Relaxed surfaces of YSe2 (Immm)

Miller indices refer to the conventional cell with roughly a = 4.1 Å, b = 5.7 Å, c = 13.4 Å. A slab's termination, or an adsorbate's site, needn't be the most stable one. Unless it was free, the lattice is the bulk crystal's, which may come from another functional.

A (011) slab (12 Se and 6 Y atoms), relaxed in r2SCAN+rVV10 with the first 6 atoms held:
18
Lattice="4.0618 0 0 2.0309 7.2102 0 0 0 28.7429" pbc="T T F"
Se 4.062 6.907 12.843
Se 4.062 2.844 13.27
Y 2.031 5.149 13.591
Y 2.031 1.476 15.152
Se 4.062 3.781 15.473
Se 2.031 6.928 15.9
Se 4.062 4.582 7.581
Se 4.062 0.658 7.989
Y 2.031 3.029 8.56
Y 4.062 6.415 9.852
Se 4.062 1.449 10.249
Se 2.031 4.708 10.745
Se 2.031 1.916 17.998
Se 4.062 5.176 18.493
Y 4.062 0.21 18.891
Y 2.031 3.596 20.183
Se 4.062 5.967 20.754
Se 4.062 2.043 21.162

A (010) slab (20 Se and 10 Y atoms), relaxed in r2SCAN+rVV10 with the first 8 atoms held:
30
Lattice="4.0618 0 0 0 13.2705 0 0 0 28.9809" pbc="T T F"
Se 2.031 6.635 12.866
Se 0 0 13.293
Y 2.031 1.995 14.49
Se 0 3.906 14.49
Se 0 9.365 14.49
Y 2.031 11.275 14.49
Se 0 0 15.688
Se 2.031 6.635 16.115
Se 0 0 7.643
Se 0 3.856 8.762
Se 0 9.414 8.762
Y 2.031 2.05 9.046
Y 2.031 11.22 9.046
Se 0 0 10.035
Se 2.031 6.635 10.459
Y 0 4.649 11.608
Y 0 8.621 11.608
Se 2.031 2.731 11.719
Se 2.031 10.54 11.719
Se 2.031 2.731 17.262
Se 2.031 10.54 17.262
Y 0 4.649 17.373
Y 0 8.621 17.373
Se 2.031 6.635 18.522
Se 0 0 18.946
Y 2.031 2.05 19.935
Y 2.031 11.22 19.935
Se 0 3.856 20.219
Se 0 9.414 20.219
Se 0 0 21.338
